Relaxed surfaces of Ti3C2Pt2 (P2/m)

Miller indices refer to the conventional cell with roughly a = 5.2 Å, b = 3.0 Å, c = 22.7 Å, beta = 90.0°. A slab's termination, or an adsorbate's site, needn't be the most stable one. Unless it was free, the lattice is the bulk crystal's, which may come from another functional.

A (001) slab (8 C, 8 Pt and 12 Ti atoms), relaxed in r2SCAN with the first 12 atoms held:
28
Lattice="3.0291 0 0 0 5.1491 0 0 0 35.2649" pbc="T T F"
Pt 1.515 4.615 6.148
Ti 0 1.507 6.233
Pt 1.515 2.544 8.038
Pt 0 4.977 8.379
Pt 1.515 0.956 10.323
Ti 0 3.391 10.364
Pt 1.515 4.267 12.424
Pt 0 1.681 12.524
Ti 1.515 0.855 14.611
Ti 0 3.417 14.584
C 1.515 2.571 15.722
C 0 5.143 15.723
Ti 0 1.71 17.078
Ti 1.515 4.285 17.072
C 1.515 0.856 18.278
C 0 3.43 18.277
Ti 1.515 2.574 19.54
Ti 0 5.148 19.54
C 0 1.717 20.809
C 1.515 4.292 20.808
Ti 1.515 0.863 22.001
Ti 0 3.438 22.002
C 0 0.003 23.367
C 1.515 2.578 23.367
Ti 0 1.724 24.476
Ti 1.515 4.299 24.476
Pt 1.515 0.884 26.48
Pt 0 3.459 26.48

A (001) slab (8 C, 8 Pt and 12 Ti atoms), relaxed in r2SCAN with the first 16 atoms held:
28
Lattice="3.0291 0 0 0 5.1491 0 0 0 35.2649" pbc="T T F"
Pt 1.515 0.885 6.275
Pt 0 3.46 6.275
Ti 0 1.726 8.278
Ti 1.515 4.299 8.279
C 0 0.004 9.389
C 1.515 2.579 9.39
Ti 1.515 0.864 10.749
Ti 0 3.439 10.754
C 0 1.718 11.954
C 1.515 4.293 11.955
Ti 0 0 13.22
Ti 1.515 2.575 13.22
C 1.515 0.856 14.485
C 0 3.431 14.487
Ti 0 1.71 15.686
Ti 1.515 4.285 15.692
C 1.515 2.574 17.046
C 0 5.14 17.041
Ti 1.515 0.854 18.147
Ti 0 3.415 18.184
Pt 0 1.664 20.204
Pt 1.515 4.274 20.388
Pt 1.515 1.107 22.441
Ti 0 3.269 22.411
Pt 0 4.916 24.278
Pt 1.515 2.501 24.822
Ti 0 1.477 26.571
Pt 1.515 4.622 26.578

A (001) slab with F added as an adsorbate (32 C, 1 F, 32 Pt and 48 Ti atoms), relaxed in r2SCAN with the first 64 atoms held:
113
Lattice="6.0583 5.1491 0 -6.0583 5.1491 0 0 0 35.2649" pbc="T T F"
Pt -3.029 3.46 6.275
Pt 0 3.46 6.275
Pt 3.029 3.46 6.275
Pt -4.544 6.034 6.275
Pt -1.515 6.034 6.275
Pt 1.515 6.034 6.275
Pt 4.544 6.034 6.275
Pt 0 8.609 6.275
Ti 0 1.726 8.278
Ti -4.544 4.299 8.279
Ti -1.515 4.299 8.279
Ti 1.515 4.299 8.279
Ti 4.544 4.299 8.279
Ti -3.029 6.875 8.278
Ti 0 6.875 8.278
Ti 3.029 6.875 8.278
C 0 0.004 9.389
C -1.515 2.579 9.39
C 1.515 2.579 9.39
C -3.029 5.153 9.389
C 0 5.153 9.389
C 3.029 5.153 9.389
C -1.515 7.728 9.39
C 1.515 7.728 9.39
Ti -4.544 6.013 10.749
Ti -1.515 6.013 10.749
Ti 1.515 6.013 10.749
Ti 4.544 6.013 10.749
Ti -3.029 3.439 10.754
Ti 0 3.439 10.754
Ti 3.029 3.439 10.754
Ti 0 8.588 10.754
C 0 1.718 11.954
C -4.544 4.293 11.955
C -1.515 4.293 11.955
C 1.515 4.293 11.955
C 4.544 4.293 11.955
C -3.029 6.868 11.954
C 0 6.868 11.954
C 3.029 6.868 11.954
Ti 0 0 13.22
Ti -1.515 2.575 13.22
Ti 1.515 2.575 13.22
Ti -3.029 5.149 13.22
Ti 0 5.149 13.22
Ti 3.029 5.149 13.22
Ti -1.515 7.724 13.22
Ti 1.515 7.724 13.22
C -3.029 3.431 14.487
C 0 3.431 14.487
C 3.029 3.431 14.487
C -4.544 6.006 14.485
C -1.515 6.006 14.485
C 1.515 6.006 14.485
C 4.544 6.006 14.485
C 0 8.58 14.487
Ti 0 1.71 15.686
Ti -4.544 4.285 15.692
Ti -1.515 4.285 15.692
Ti 1.515 4.285 15.692
Ti 4.544 4.285 15.692
Ti -3.029 6.859 15.686
Ti 0 6.859 15.686
Ti 3.029 6.859 15.686
C 1.515 2.576 17.047
C -3.018 5.144 17.031
C 6.047 5.144 17.031
C 1.515 7.722 17.033
C -1.505 2.572 17.051
C 0.003 5.14 17.051
C 3.026 5.14 17.051
C -1.524 7.721 17.051
Ti -4.544 5.987 18.121
Ti 1.515 6.012 18.143
Ti -3.028 3.425 18.168
Ti 0.005 3.408 18.2
Ti 3.024 3.408 18.2
Ti -1.503 6.012 18.163
Ti 4.532 6.012 18.163
Ti -0.001 8.574 18.168
Pt 0.057 1.557 20.232
Pt -4.544 4.255 20.229
Pt -3.086 6.706 20.232
Pt 0.079 6.906 20.232
Pt 2.95 6.906 20.232
Pt -1.442 4.312 20.36
Pt 1.515 4.331 20.413
Pt 4.471 4.312 20.36
Ti -0.034 3.219 22.314
Ti 3.063 3.219 22.314
Ti -3.049 3.512 22.443
Pt -1.414 6.341 22.416
Pt 4.443 6.341 22.416
Ti 0.019 8.661 22.443
Pt -4.544 5.694 22.514
Pt 1.515 6.462 22.595
Pt 0.001 4.838 24.221
Pt 3.029 4.838 24.221
Pt 1.515 2.545 24.278
Pt -0.262 0.337 24.598
Pt -2.767 5.486 24.598
Pt 1.515 8.441 24.66
Pt -1.853 2.581 24.802
Pt -1.176 7.73 24.802
Pt 1.515 4.188 26.436
Ti -0.049 2.035 26.572
Ti 0.098 6.524 26.553
Ti 2.932 6.524 26.553
Ti -2.98 7.184 26.572
Pt -1.36 4.638 26.684
Pt 4.39 4.638 26.684
Pt -4.544 5.284 26.667
F 1.515 7.194 27.742

A (001) slab with F added as an adsorbate (32 C, 1 F, 32 Pt and 48 Ti atoms), relaxed in r2SCAN with the first 64 atoms held:
113
Lattice="6.0583 5.1491 0 -6.0583 5.1491 0 0 0 35.2649" pbc="T T F"
Pt -3.029 3.46 6.275
Pt 0 3.46 6.275
Pt 3.029 3.46 6.275
Pt -4.544 6.034 6.275
Pt -1.515 6.034 6.275
Pt 1.515 6.034 6.275
Pt 4.544 6.034 6.275
Pt 0 8.609 6.275
Ti 0 1.726 8.278
Ti -4.544 4.299 8.279
Ti -1.515 4.299 8.279
Ti 1.515 4.299 8.279
Ti 4.544 4.299 8.279
Ti -3.029 6.875 8.278
Ti 0 6.875 8.278
Ti 3.029 6.875 8.278
C 0 0.004 9.389
C -1.515 2.579 9.39
C 1.515 2.579 9.39
C -3.029 5.153 9.389
C 0 5.153 9.389
C 3.029 5.153 9.389
C -1.515 7.728 9.39
C 1.515 7.728 9.39
Ti -4.544 6.013 10.749
Ti -1.515 6.013 10.749
Ti 1.515 6.013 10.749
Ti 4.544 6.013 10.749
Ti -3.029 3.439 10.754
Ti 0 3.439 10.754
Ti 3.029 3.439 10.754
Ti 0 8.588 10.754
C 0 1.718 11.954
C -4.544 4.293 11.955
C -1.515 4.293 11.955
C 1.515 4.293 11.955
C 4.544 4.293 11.955
C -3.029 6.868 11.954
C 0 6.868 11.954
C 3.029 6.868 11.954
Ti 0 0 13.22
Ti -1.515 2.575 13.22
Ti 1.515 2.575 13.22
Ti -3.029 5.149 13.22
Ti 0 5.149 13.22
Ti 3.029 5.149 13.22
Ti -1.515 7.724 13.22
Ti 1.515 7.724 13.22
C -3.029 3.431 14.487
C 0 3.431 14.487
C 3.029 3.431 14.487
C -4.544 6.006 14.485
C -1.515 6.006 14.485
C 1.515 6.006 14.485
C 4.544 6.006 14.485
C 0 8.58 14.487
Ti 0 1.71 15.686
Ti -4.544 4.285 15.692
Ti -1.515 4.285 15.692
Ti 1.515 4.285 15.692
Ti 4.544 4.285 15.692
Ti -3.029 6.859 15.686
Ti 0 6.859 15.686
Ti 3.029 6.859 15.686
C -1.516 2.59 17.047
C 1.54 2.563 17.044
C -3.027 5.135 17.029
C 0.005 5.147 17.033
C 6.047 5.143 17.03
C -1.527 7.718 17.035
C 3.022 5.139 17.075
C 1.513 7.725 17.061
Ti -4.567 5.978 18.128
Ti -1.511 5.981 18.134
Ti -3.027 3.406 18.2
Ti 0.044 3.422 18.156
Ti 3.043 3.417 18.203
Ti 1.511 6.013 18.185
Ti 4.556 6.043 18.158
Ti -0.043 8.578 18.163
Pt 0.277 1.77 20.241
Pt 2.911 6.868 20.158
Pt 1.742 4.283 20.294
Pt -1.024 4.38 20.311
Pt 4.425 4.616 20.289
Pt -3.141 5.985 20.267
Pt -0.665 7.173 20.397
Pt 1.244 9.126 20.366
Ti -2.81 7.559 22.18
Pt -1.516 1.973 22.382
Ti -2.914 4.168 22.437
Ti 0.416 3.654 22.518
Pt 1.548 7.248 22.492
Ti -0.316 9.083 22.505
Pt 3.042 4.808 22.708
Pt -0.919 5.798 22.726
Pt -4.867 6.017 22.685
Pt -2.863 6.341 24.546
Pt 1.051 5.309 24.551
Pt 5.198 5.415 24.593
Pt -0.595 7.739 24.618
Pt -4.323 4.088 24.706
Ti 3.097 7.003 24.679
Pt 0.836 2.621 24.802
Pt -1.499 3.941 24.765
Ti 3.127 3.731 25.125
Pt 1.336 7.271 26.557
Pt -4.733 5.975 26.729
Ti -0.717 2.26 26.849
Ti -0.305 9.181 26.792
Pt 3.502 5.725 26.899
Pt 3.431 3.038 27.373
F -0.771 3.291 28.274

A (001) slab (32 C, 32 Pt and 48 Ti atoms), relaxed in r2SCAN with the first 64 atoms held:
112
Lattice="6.0583 5.1491 0 -6.0583 5.1491 0 0 0 35.2649" pbc="T T F"
Pt -3.029 3.46 6.275
Pt 0 3.46 6.275
Pt 3.029 3.46 6.275
Pt -4.544 6.034 6.275
Pt -1.515 6.034 6.275
Pt 1.515 6.034 6.275
Pt 4.544 6.034 6.275
Pt 0 8.609 6.275
Ti 0 1.726 8.278
Ti -4.544 4.299 8.279
Ti -1.515 4.299 8.279
Ti 1.515 4.299 8.279
Ti 4.544 4.299 8.279
Ti -3.029 6.875 8.278
Ti 0 6.875 8.278
Ti 3.029 6.875 8.278
C 0 0.004 9.389
C -1.515 2.579 9.39
C 1.515 2.579 9.39
C -3.029 5.153 9.389
C 0 5.153 9.389
C 3.029 5.153 9.389
C -1.515 7.728 9.39
C 1.515 7.728 9.39
Ti -4.544 6.013 10.749
Ti -1.515 6.013 10.749
Ti 1.515 6.013 10.749
Ti 4.544 6.013 10.749
Ti -3.029 3.439 10.754
Ti 0 3.439 10.754
Ti 3.029 3.439 10.754
Ti 0 8.588 10.754
C 0 1.718 11.954
C -4.544 4.293 11.955
C -1.515 4.293 11.955
C 1.515 4.293 11.955
C 4.544 4.293 11.955
C -3.029 6.868 11.954
C 0 6.868 11.954
C 3.029 6.868 11.954
Ti 0 0 13.22
Ti -1.515 2.575 13.22
Ti 1.515 2.575 13.22
Ti -3.029 5.149 13.22
Ti 0 5.149 13.22
Ti 3.029 5.149 13.22
Ti -1.515 7.724 13.22
Ti 1.515 7.724 13.22
C -3.029 3.431 14.487
C 0 3.431 14.487
C 3.029 3.431 14.487
C -4.544 6.006 14.485
C -1.515 6.006 14.485
C 1.515 6.006 14.485
C 4.544 6.006 14.485
C 0 8.58 14.487
Ti 0 1.71 15.686
Ti -4.544 4.285 15.692
Ti -1.515 4.285 15.692
Ti 1.515 4.285 15.692
Ti 4.544 4.285 15.692
Ti -3.029 6.859 15.686
Ti 0 6.859 15.686
Ti 3.029 6.859 15.686
C 1.515 2.575 17.024
C -3.015 5.15 17.039
C 6.044 5.15 17.039
C 1.515 7.728 17.027
C -1.512 2.56 17.059
C -0.006 5.143 17.051
C 3.035 5.143 17.051
C -1.517 7.709 17.059
Ti -4.544 5.982 18.098
Ti 1.515 6.013 18.127
Ti -3.024 3.431 18.168
Ti 0.012 3.41 18.175
Ti 3.017 3.41 18.175
Ti -1.499 6 18.205
Ti 4.528 6 18.205
Ti -0.005 8.58 18.168
Pt 0.141 1.663 20.212
Pt -3.17 6.812 20.212
Pt 0.197 6.977 20.191
Pt 2.832 6.977 20.191
Pt -4.544 4.413 20.278
Pt 1.515 4.374 20.313
Pt -1.414 4.028 20.368
Pt 4.443 4.028 20.368
Pt -1.344 6.139 22.087
Pt 4.374 6.139 22.087
Ti -0.214 2.883 22.521
Ti 3.244 2.883 22.521
Ti -2.945 3.972 22.588
Ti -0.084 9.121 22.588
Pt -4.544 5.969 22.7
Pt 1.515 7.2 22.658
Pt 0.227 5.062 23.807
Pt 2.802 5.062 23.807
Pt -0.562 1.103 24.588
Pt 1.515 2.836 24.58
Pt -2.467 6.252 24.588
Pt 1.515 8.957 24.918
Pt -1.743 3.685 24.991
Pt -1.286 8.834 24.991
Ti 0.008 6.822 25.453
Ti 3.021 6.822 25.453
Pt -4.544 6.02 26.538
Pt 1.515 4.707 26.598
Ti -0.171 2.643 26.727
Ti -2.858 7.792 26.727
Pt -1.269 5.515 26.984
Pt 4.299 5.515 26.984
